Relaxed point defects in V2Tc (P-3m1)

Each is one defect in a periodic cell, named by the atoms that it adds and removes. Nearby atoms may have rearranged, and its site needn't be the most stable one. Unless it was free, the lattice is the bulk crystal's, which may come from another functional.

One V vacancy (Tc24V47), relaxed in r2SCAN:
71
Lattice="8.4711 0 -5.1763 -4.2356 7.3362 -5.1763 4.2356 7.3362 5.1763" pbc="T T T"
V 4.236 7.336 -7.804
Tc 2.119 6.118 -6.88
Tc 6.349 6.112 -6.88
Tc 4.239 9.778 -6.88
V 4.239 4.901 -6.03
V 2.125 8.551 -6.03
V 6.343 8.557 -6.03
V 2.118 3.668 -5.176
V 6.371 3.656 -5.172
V -0.019 7.327 -5.172
V 4.236 7.336 -5.167
V 6.355 11.026 -5.172
V 4.242 2.445 -4.326
V 8.477 2.391 -4.336
V -2.168 6.136 -4.336
V 2.114 6.109 -4.316
V 6.359 6.112 -4.316
V -0.003 9.776 -4.326
V 4.234 9.787 -4.316
V 8.468 9.787 -4.326
V 6.397 13.482 -4.336
Tc 6.361 1.222 -3.475
Tc -0.006 4.879 -3.476
Tc 4.243 4.886 -3.479
Tc 8.485 4.892 -3.476
Tc -2.122 8.552 -3.475
Tc 2.109 8.555 -3.479
Tc 6.354 8.568 -3.479
Tc 4.228 12.238 -3.476
Tc 8.468 12.234 -3.475
V 4.236 0 -2.588
V -2.118 3.668 -2.588
V 2.122 3.655 -2.59
V 6.367 3.665 -2.587
V -0.009 7.326 -2.587
V 4.236 7.336 -2.588
V 8.48 7.346 -2.59
V 2.104 11.007 -2.59
V 6.349 11.017 -2.587
Tc 0.004 2.438 -1.701
Tc 4.243 2.434 -1.7
Tc 2.117 6.104 -1.698
Tc 6.362 6.118 -1.698
Tc 10.593 6.12 -1.701
Tc -0.014 9.781 -1.7
Tc 4.228 9.787 -1.698
Tc 8.477 9.794 -1.7
Tc 2.11 13.45 -1.701
V 4.237 4.885 -0.86
V 2.112 8.56 -0.86
V 6.357 8.563 -0.86
V 2.074 1.191 -0.84
V 0.003 4.885 -0.85
V 8.474 4.896 -0.85
V 10.639 8.537 -0.84
V 4.229 12.227 -0.85
V -0.006 12.281 -0.84
V 2.116 3.646 -0.004
V 6.353 3.668 0
V 0 7.336 0
V 4.236 7.336 -0.009
V 8.491 7.346 -0.004
V 2.1 11.016 -0.004
V 2.128 6.115 0.854
V 6.347 6.122 0.854
V 4.232 9.772 0.854
Tc 4.232 4.894 1.704
Tc 2.122 8.56 1.704
Tc 6.352 8.555 1.704
V 2.118 3.668 2.588
V 4.236 7.336 2.628

One Tc vacancy (Tc23V48), relaxed in r2SCAN:
71
Lattice="8.4711 0 -5.1763 -4.2356 7.3362 -5.1763 4.2356 7.3362 5.1763" pbc="T T T"
V 4.234 7.343 -10.339
V 6.352 3.67 -7.762
V 0.001 7.339 -7.756
V 4.233 7.405 -7.739
V 6.296 10.968 -7.739
Tc 2.119 6.127 -6.876
Tc 6.344 6.121 -6.874
V 4.232 4.898 -6.04
V 2.147 8.582 -6.045
V 6.318 8.573 -6.045
V 2.116 3.673 -5.18
V 6.36 3.666 -5.163
V -0.012 7.338 -5.172
V 4.232 7.324 -5.173
V 6.366 11.008 -5.173
V 4.236 9.782 -4.403
V 8.471 2.445 -4.27
V 4.239 2.455 -4.316
V -2.128 6.111 -4.316
V 2.11 6.121 -4.325
V 6.351 6.112 -4.319
V 0 9.784 -4.319
V 8.468 9.771 -4.325
V 6.355 13.449 -4.319
Tc 6.358 1.228 -3.473
Tc -0.003 4.89 -3.479
Tc 4.243 4.892 -3.48
Tc 8.474 4.884 -3.473
Tc -2.125 8.56 -3.473
Tc 2.123 8.564 -3.494
Tc 6.347 8.561 -3.494
Tc 4.237 12.22 -3.494
Tc 8.467 12.233 -3.48
V 6.414 3.636 -2.563
V 2.12 3.668 -2.586
V -0.003 7.335 -2.58
V 4.239 7.344 -2.595
V 8.474 7.334 -2.58
V 2.123 10.997 -2.595
V 6.345 11.003 -2.595
Tc 0 2.445 -1.692
Tc 4.247 2.45 -1.698
Tc 2.121 6.111 -1.7
Tc 6.365 6.106 -1.699
Tc 10.587 6.102 -1.698
Tc -0.012 9.776 -1.699
Tc 4.236 9.782 -1.71
Tc 8.471 9.785 -1.7
Tc 2.114 13.448 -1.7
V 2.113 1.226 -0.858
V -0.001 4.885 -0.858
V 4.243 4.89 -0.863
V 8.477 4.853 -0.869
V 2.119 8.555 -0.861
V 6.356 8.561 -0.861
V 10.594 8.561 -0.858
V -0.004 12.221 -0.863
V 4.232 12.228 -0.861
V 2.112 3.663 0.014
V 6.344 3.677 0.003
V 0.004 7.325 0.004
V 4.24 7.336 -0.003
V 8.479 7.345 0.004
V 2.115 11 -0.003
V 2.125 6.106 0.86
V 6.364 6.116 0.852
V 4.236 9.782 0.854
Tc 4.232 4.884 1.697
Tc 2.12 8.557 1.697
Tc 6.354 8.562 1.697
V 4.235 7.334 2.59
